Relaxed point defects in SrNa3Ag2Mg2Li4Te8 (C2/m)

Each is one defect in a periodic cell, named by the atoms that it adds and removes. Nearby atoms may have rearranged, and its site needn't be the most stable one. Unless it was free, the lattice is the bulk crystal's, which may come from another functional.

One Ag vacancy (Ag5Li12Mg6Na9Sr3Te24), relaxed in r2SCAN:
59
Lattice="7.801 4.6128 -7.6788 -7.9107 4.6128 -7.8229 -7.9656 23.0641 -15.5737" pbc="T T T"
Li -6.701 30.145 -28.057
Mg -5.475 27.695 -26.207
Te -10.653 27.67 -25.407
Te -6.709 25.371 -25.28
Te -2.87 27.69 -25.201
Na -8.042 27.679 -23.364
Sr -8.003 23.098 -23.291
Na -4.099 25.348 -23.289
Te -5.378 23.058 -21.357
Te -1.462 25.349 -21.278
Te -9.353 25.485 -21.3
Ag -10.622 23.071 -20.451
Ag -2.638 18.496 -20.352
Li -6.606 20.753 -20.383
Mg -2.783 23.057 -20.362
Li -6.647 25.348 -20.393
Mg -5.208 18.403 -18.504
Li -9.35 20.798 -18.519
Li -1.401 20.786 -18.471
Li -1.56 16.281 -18.44
Ag -5.452 23.036 -18.449
Te -3.541 14.306 -17.655
Te -5.98 15.716 -17.709
Te -10.489 18.404 -17.617
Te -6.697 20.608 -17.58
Te 1.084 16.066 -17.443
Te -2.679 18.576 -17.434
Na -4.071 20.786 -15.582
Sr -8.009 23.028 -15.628
Na 3.813 16.15 -15.469
Na -7.975 18.562 -15.494
Na 0.057 13.852 -15.358
Na -3.947 16.407 -15.238
Te -9.172 16.211 -13.66
Te -5.306 13.841 -13.59
Te -1.37 11.578 -13.544
Te 2.579 13.807 -13.454
Te -1.343 16.119 -13.506
Te -5.414 18.516 -13.496
Li 1.351 11.396 -12.703
Ag -2.707 9.223 -12.619
Li -6.615 11.583 -12.583
Mg -2.717 13.856 -12.592
Li -6.564 16.103 -12.605
Li -1.729 11.429 -10.828
Li -1.435 6.947 -10.701
Mg -5.312 9.232 -10.731
Ag -5.325 13.772 -10.681
Te -6.714 6.98 -9.807
Te 1.147 6.839 -9.695
Te -2.713 9.203 -9.686
Na -4.007 6.864 -7.856
Na 3.735 6.891 -7.694
Sr -0.03 9.159 -7.743
Te -5.323 4.575 -6.103
Te -1.342 6.869 -5.755
Te 2.521 4.623 -5.696
Mg -2.893 4.681 -4.933
Li -1.253 1.973 -3.078
